Relaxed structures: Pm-3m Mg3NF3(100) on F-43m InP(100)

2 cells of Mg3NF3(100) on 2 of InP(100), with [01-1] along [001]; the film is strained by −0.5% and −0.5% in the plane and +0.5% along its normal. The learned potential PET-MAD placed the film on the substrate, for up to three pairs of terminations. DFT then relaxed up to 6 Å on each side of the interface, with the rest of the substrate held and the rest of the film rigid, and the same atoms of each slab alone.

The interface (30 F, 16 In, 30 Mg, 10 N and 16 P atoms), relaxed in r2SCAN+rVV10:
102
Lattice="4.162 4.162 0 -4.162 4.162 0 0 0 56" pbc="T T F"
In -0.001 0.005 6.559
P 0.001 2.387 6.767
P 0.001 5.946 6.764
In -2.08 6.242 8.319
In 2.078 6.242 8.32
P -2.088 4.161 9.808
P 2.088 4.16 9.808
In 0 0 11.271
In 0 4.162 11.271
P 0 2.081 12.743
P 0 6.243 12.743
In -2.081 2.081 14.214
In 2.081 2.081 14.214
P -2.081 4.162 15.686
P 2.081 4.162 15.686
In 0 0 17.157
In 0 4.162 17.157
P 0 2.081 18.629
P 0 6.243 18.629
In -2.081 2.081 20.1
In 2.081 2.081 20.1
P -2.081 4.162 21.572
P 2.081 4.162 21.572
In 0 0 23.043
In 0 4.162 23.043
P 0 2.089 24.508
P 0 6.233 24.506
In -2.08 6.236 25.98
In 2.079 6.235 25.98
P -2.366 4.154 27.496
P 2.366 4.154 27.497
In 0 4.142 28.105
Mg -2.167 4.127 30.279
Mg 2.161 4.126 30.289
N -0.003 4.126 30.368
F -2.084 6.208 30.408
F 2.079 6.208 30.407
Mg -0.003 1.994 30.583
Mg -0.002 6.257 30.59
N -0.002 8.287 30.622
F -0.001 2.093 32.613
F -2.037 4.127 32.619
Mg -0.003 4.123 32.619
F 2.032 4.123 32.615
F -0.004 6.155 32.615
Mg 0 8.288 32.643
Mg -0.002 2.049 34.74
Mg -2.076 4.124 34.712
N -0.001 4.123 34.737
Mg 2.074 4.124 34.711
F -2.083 6.205 34.725
Mg -0.001 6.199 34.739
F 2.079 6.205 34.725
N -0.002 8.286 34.723
F -0.001 2.043 36.834
F -2.083 4.124 36.834
Mg -0.001 4.124 36.834
F 2.08 4.124 36.834
F -0.001 6.205 36.834
Mg -0.001 8.286 36.834
Mg -0.001 2.043 38.934
Mg -2.083 4.124 38.934
N -0.001 4.124 38.934
Mg 2.08 4.124 38.934
F -2.083 6.205 38.934
Mg -0.001 6.205 38.934
F 2.08 6.205 38.934
N -0.001 8.286 38.934
F -0.001 2.043 41.035
F -2.083 4.124 41.035
Mg -0.001 4.124 41.035
F 2.08 4.124 41.035
F -0.001 6.205 41.035
Mg -0.001 8.286 41.035
Mg -0.001 2.043 43.135
Mg -2.083 4.124 43.135
N -0.001 4.124 43.135
Mg 2.08 4.124 43.135
F -2.083 6.205 43.135
Mg -0.001 6.205 43.135
F 2.08 6.205 43.135
N -0.001 8.286 43.135
F -0.006 2.042 45.235
F -2.084 4.123 45.235
Mg -0.003 4.123 45.236
F 2.078 4.123 45.235
F -0.006 6.204 45.235
Mg -0.003 8.284 45.236
N -0.005 4.121 47.331
F -2.086 6.203 47.32
F 2.076 6.203 47.32
N -0.005 8.283 47.331
Mg -0.006 2.04 47.358
Mg -2.086 4.121 47.358
Mg 2.076 4.121 47.358
Mg -0.006 6.202 47.358
Mg -0.005 4.12 49.389
Mg -0.005 8.282 49.389
F -0.007 2.041 49.459
F -2.087 4.12 49.458
F 2.075 4.12 49.458
F -0.007 6.203 49.459

The strained slab of Pm-3m Mg3NF3(100) alone (30 F, 30 Mg and 10 N atoms), relaxed in r2SCAN+rVV10:
70
Lattice="4.162 4.162 0 -4.162 4.162 0 0 0 33.6" pbc="T T F"
F -2.083 6.201 7.227
F 2.079 6.201 7.227
Mg -0.002 2.039 7.435
Mg -2.083 4.12 7.434
Mg 2.079 4.12 7.434
Mg -0.002 6.201 7.435
N -0.002 4.12 7.464
N -0.002 8.282 7.464
F -0.002 2.04 9.554
F -2.082 4.12 9.554
Mg -0.001 4.12 9.561
F 2.08 4.12 9.554
F -0.002 6.202 9.554
Mg -0.001 8.283 9.561
Mg 0 2.04 11.668
Mg -2.082 4.121 11.668
N -0.001 4.121 11.667
Mg 2.081 4.121 11.668
F -2.081 6.202 11.664
Mg 0 6.202 11.668
F 2.081 6.202 11.664
N 0 8.283 11.667
F 0.001 2.041 13.774
F -2.08 4.122 13.774
Mg 0.001 4.122 13.774
F 2.082 4.122 13.774
F 0.001 6.203 13.774
Mg 0.001 8.284 13.774
Mg 0.001 2.041 15.874
Mg -2.08 4.122 15.874
N 0.001 4.122 15.874
Mg 2.082 4.122 15.874
F -2.08 6.203 15.874
Mg 0.001 6.203 15.874
F 2.082 6.203 15.874
N 0.001 8.284 15.874
F 0.001 2.041 17.974
F -2.08 4.122 17.974
Mg 0.001 4.122 17.974
F 2.082 4.122 17.974
F 0.001 6.203 17.974
Mg 0.001 8.284 17.974
Mg 0.001 2.041 20.074
Mg -2.08 4.122 20.074
N 0.001 4.122 20.074
Mg 2.082 4.122 20.074
F -2.08 6.203 20.074
Mg 0.001 6.203 20.074
F 2.082 6.203 20.074
N 0.001 8.284 20.074
F -0.004 2.04 22.175
F -2.082 4.121 22.175
Mg -0.001 4.12 22.176
F 2.08 4.121 22.175
F -0.004 6.202 22.175
Mg -0.001 8.283 22.176
Mg -0.004 2.038 24.298
Mg -2.084 4.119 24.297
N -0.003 4.119 24.271
Mg 2.078 4.119 24.297
F -2.084 6.201 24.26
Mg -0.004 6.2 24.298
F 2.078 6.201 24.26
N -0.003 8.281 24.271
Mg -0.003 4.117 26.329
Mg -0.003 8.28 26.329
F -0.005 2.039 26.399
F -2.085 4.118 26.398
F 2.077 4.118 26.398
F -0.005 6.201 26.399

The interface (30 F, 16 In, 30 Mg, 10 N and 16 P atoms), relaxed in r2SCAN+rVV10:
102
Lattice="4.162 4.162 0 -4.162 4.162 0 0 0 56" pbc="T T F"
In -0.001 0.005 6.548
P 0.001 2.387 6.756
P 0.001 5.946 6.754
In -2.08 6.242 8.309
In 2.078 6.242 8.31
P -2.088 4.161 9.797
P 2.088 4.16 9.797
In 0 0 11.26
In 0 4.162 11.26
P 0 2.081 12.732
P 0 6.243 12.732
In -2.081 2.081 14.204
In 2.081 2.081 14.204
P -2.081 4.162 15.675
P 2.081 4.162 15.675
In 0 0 17.146
In 0 4.162 17.146
P 0 2.081 18.618
P 0 6.243 18.618
In -2.081 2.081 20.09
In 2.081 2.081 20.09
P -2.081 4.162 21.561
P 2.081 4.162 21.561
In 0 0 23.032
In 0 4.162 23.032
P 0 2.091 24.501
P 0 6.232 24.502
In -2.082 6.241 25.987
In 2.082 6.241 25.987
P -2.374 4.159 27.506
P 2.375 4.159 27.506
In 0 4.161 27.912
F 0 4.143 30.141
Mg -2.205 4.144 30.308
Mg 2.205 4.144 30.308
F -2.08 6.226 30.288
F 2.08 6.226 30.288
F 0 8.305 30.375
F 0 2.066 32.409
N -2.071 4.144 32.392
Mg 0 4.144 32.399
N 2.072 4.144 32.392
Mg -2.081 6.225 32.364
F 0 6.222 32.407
Mg 2.081 6.225 32.364
Mg 0 8.305 32.429
Mg -2.072 4.143 34.498
F 0 4.14 34.502
Mg 2.073 4.143 34.498
F -2.084 6.224 34.495
F 2.084 6.224 34.495
F 0 8.308 34.497
F 0 2.061 36.603
N -2.081 4.142 36.603
Mg 0 4.142 36.603
N 2.081 4.142 36.603
Mg -2.081 6.223 36.603
F 0 6.223 36.603
Mg 2.081 6.223 36.603
Mg 0 8.304 36.603
Mg -2.081 4.142 38.703
F 0 4.142 38.703
Mg 2.081 4.142 38.703
F -2.081 6.223 38.703
F 2.081 6.223 38.703
F 0 8.304 38.703
F 0 2.061 40.803
N -2.081 4.142 40.803
Mg 0 4.142 40.803
N 2.081 4.142 40.803
Mg -2.081 6.223 40.803
F 0 6.223 40.803
Mg 2.081 6.223 40.803
Mg 0 8.304 40.803
Mg -2.081 4.142 42.904
F 0 4.142 42.904
Mg 2.081 4.142 42.904
F -2.081 6.223 42.904
F 2.081 6.223 42.904
F 0 8.304 42.904
F 0 2.061 44.999
N -2.081 4.141 45.004
Mg -0.001 4.141 45.011
N 2.081 4.141 45.004
Mg -2.081 6.222 45.011
F 0 6.223 44.999
Mg 2.081 6.222 45.011
Mg 0 8.303 45.011
Mg -2.084 4.139 47.117
F -0.002 4.139 47.11
Mg 2.078 4.139 47.117
F -2.086 6.22 47.11
F 2.076 6.22 47.11
F -0.002 8.302 47.11
N -2.086 4.139 49.212
N 2.076 4.139 49.212
Mg -0.005 4.139 49.256
Mg -2.086 6.22 49.254
Mg 2.076 6.22 49.254
Mg -0.005 8.301 49.256
F -0.005 2.058 49.477
F -0.005 6.221 49.477

The strained slab of Pm-3m Mg3NF3(100) alone (30 F, 30 Mg and 10 N atoms), relaxed in r2SCAN+rVV10:
70
Lattice="4.162 4.162 0 -4.162 4.162 0 0 0 33.6" pbc="T T F"
F 0 4.14 7.181
F -2.079 6.218 7.181
F 2.083 6.218 7.181
F 0 8.302 7.181
Mg -2.081 4.137 7.28
Mg 2.081 4.137 7.28
F 0 2.056 9.327
N -2.08 4.138 9.324
Mg 0 4.137 9.305
N 2.082 4.138 9.324
Mg -2.081 6.218 9.305
F 0 6.218 9.327
Mg 2.081 6.218 9.305
Mg 0.001 8.299 9.305
Mg -2.08 4.138 11.424
F 0.001 4.138 11.418
Mg 2.082 4.138 11.424
F -2.08 6.219 11.418
F 2.082 6.219 11.418
F 0.001 8.3 11.418
F 0.002 2.058 13.525
N -2.079 4.139 13.525
Mg 0.002 4.139 13.525
N 2.083 4.139 13.525
Mg -2.079 6.22 13.525
F 0.002 6.22 13.525
Mg 2.083 6.22 13.525
Mg 0.002 8.301 13.525
Mg -2.079 4.139 15.626
F 0.002 4.139 15.626
Mg 2.083 4.139 15.626
F -2.079 6.22 15.626
F 2.083 6.22 15.626
F 0.002 8.301 15.626
F 0.002 2.058 17.726
N -2.079 4.139 17.726
Mg 0.002 4.139 17.726
N 2.083 4.139 17.726
Mg -2.079 6.22 17.726
F 0.002 6.22 17.726
Mg 2.083 6.22 17.726
Mg 0.002 8.301 17.726
Mg -2.079 4.139 19.826
F 0.002 4.139 19.826
Mg 2.083 4.139 19.826
F -2.079 6.22 19.826
F 2.083 6.22 19.826
F 0.002 8.301 19.826
F 0.002 2.058 21.921
N -2.079 4.137 21.926
Mg 0.002 4.138 21.933
N 2.083 4.137 21.926
Mg -2.079 6.218 21.934
F 0.002 6.22 21.921
Mg 2.083 6.218 21.934
Mg 0.002 8.3 21.933
Mg -2.082 4.135 24.04
F 0 4.136 24.033
Mg 2.08 4.135 24.04
F -2.084 6.217 24.033
F 2.078 6.217 24.033
F 0 8.298 24.033
N -2.084 4.135 26.134
N 2.078 4.135 26.134
Mg -0.003 4.136 26.178
Mg -2.084 6.216 26.177
Mg 2.078 6.216 26.177
Mg -0.003 8.298 26.178
F -0.003 2.055 26.399
F -0.002 6.217 26.399

The interface (30 F, 16 In, 30 Mg, 10 N and 16 P atoms), relaxed in r2SCAN+rVV10:
102
Lattice="4.162 4.162 0 -4.162 4.162 0 0 0 57.6" pbc="T T F"
P 0.004 6.188 6.524
In -1.606 6.25 8.347
In 1.603 6.253 8.357
P -2.086 4.17 9.758
P 2.081 4.167 9.755
In -0.002 4.137 11.249
In -0.003 0.025 11.254
P 0 2.081 12.718
P 0 6.243 12.718
In -2.081 2.081 14.189
In 2.081 2.081 14.189
P -2.081 4.162 15.661
P 2.081 4.162 15.661
In 0 0 17.132
In 0 4.162 17.132
P 0 2.081 18.604
P 0 6.243 18.604
In -2.081 2.081 20.075
In 2.081 2.081 20.075
P -2.081 4.162 21.547
P 2.081 4.162 21.547
In 0 0 23.018
In 0 4.162 23.018
P 0 2.081 24.49
P 0 6.243 24.49
In -2.05 2.086 25.965
In 2.052 2.085 25.972
P -2.054 4.165 27.441
P 2.107 4.17 27.442
In 0.031 4.611 28.893
In 0.031 7.89 28.893
P -0.189 2.11 30.302
Mg 1.94 6.287 31.922
Mg 2.05 2.125 31.991
F -2.16 4.21 32.056
F 1.999 4.203 32.057
N -0.065 2.125 32.156
Mg 4.08 4.157 32.162
Mg -0.081 4.257 32.157
N -0.083 6.289 32.206
F -0.074 0.08 34.237
F 1.976 2.126 34.241
F -0.075 4.174 34.235
F -2.127 2.127 34.25
Mg -0.083 2.128 34.269
Mg -0.063 6.289 34.262
Mg 2.009 2.128 36.343
Mg 2.013 6.29 36.348
N -0.07 2.128 36.365
F -2.151 4.21 36.359
Mg -0.07 4.207 36.363
F 2.011 4.209 36.359
Mg 4.092 4.212 36.363
N -0.071 6.29 36.353
Mg -0.066 2.129 38.463
F 2.015 2.129 38.463
F -0.066 4.21 38.463
F 4.096 4.21 38.463
Mg -0.066 6.291 38.463
F 2.015 6.291 38.463
N -0.066 2.129 40.564
Mg 2.015 2.129 40.564
F -2.147 4.21 40.564
Mg -0.066 4.21 40.564
F 2.015 4.21 40.564
Mg 4.096 4.21 40.564
N -0.066 6.291 40.564
Mg 2.015 6.291 40.564
Mg -0.066 2.129 42.664
F 2.015 2.129 42.664
F -0.066 4.21 42.664
F 4.096 4.21 42.664
Mg -0.066 6.291 42.664
F 2.015 6.291 42.664
N -0.066 2.129 44.764
Mg 2.015 2.129 44.764
F -2.147 4.21 44.764
Mg -0.066 4.21 44.764
F 2.015 4.21 44.764
Mg 4.096 4.21 44.764
N -0.066 6.291 44.764
Mg 2.015 6.291 44.764
Mg -0.068 2.128 46.865
F 2.013 2.128 46.864
F -0.071 4.209 46.864
F 4.091 4.209 46.864
Mg -0.068 6.29 46.865
F 2.013 6.29 46.864
F -2.151 4.208 48.949
F 2.011 4.208 48.949
N -0.07 2.127 48.961
Mg 2.011 2.126 48.987
Mg -0.071 4.208 48.987
Mg 4.091 4.208 48.987
N -0.07 6.289 48.961
Mg 2.011 6.288 48.987
Mg -0.07 2.125 51.019
Mg -0.07 6.287 51.019
F 2.01 2.126 51.088
F -0.072 4.208 51.088
F 4.09 4.208 51.088
F 2.01 6.288 51.088
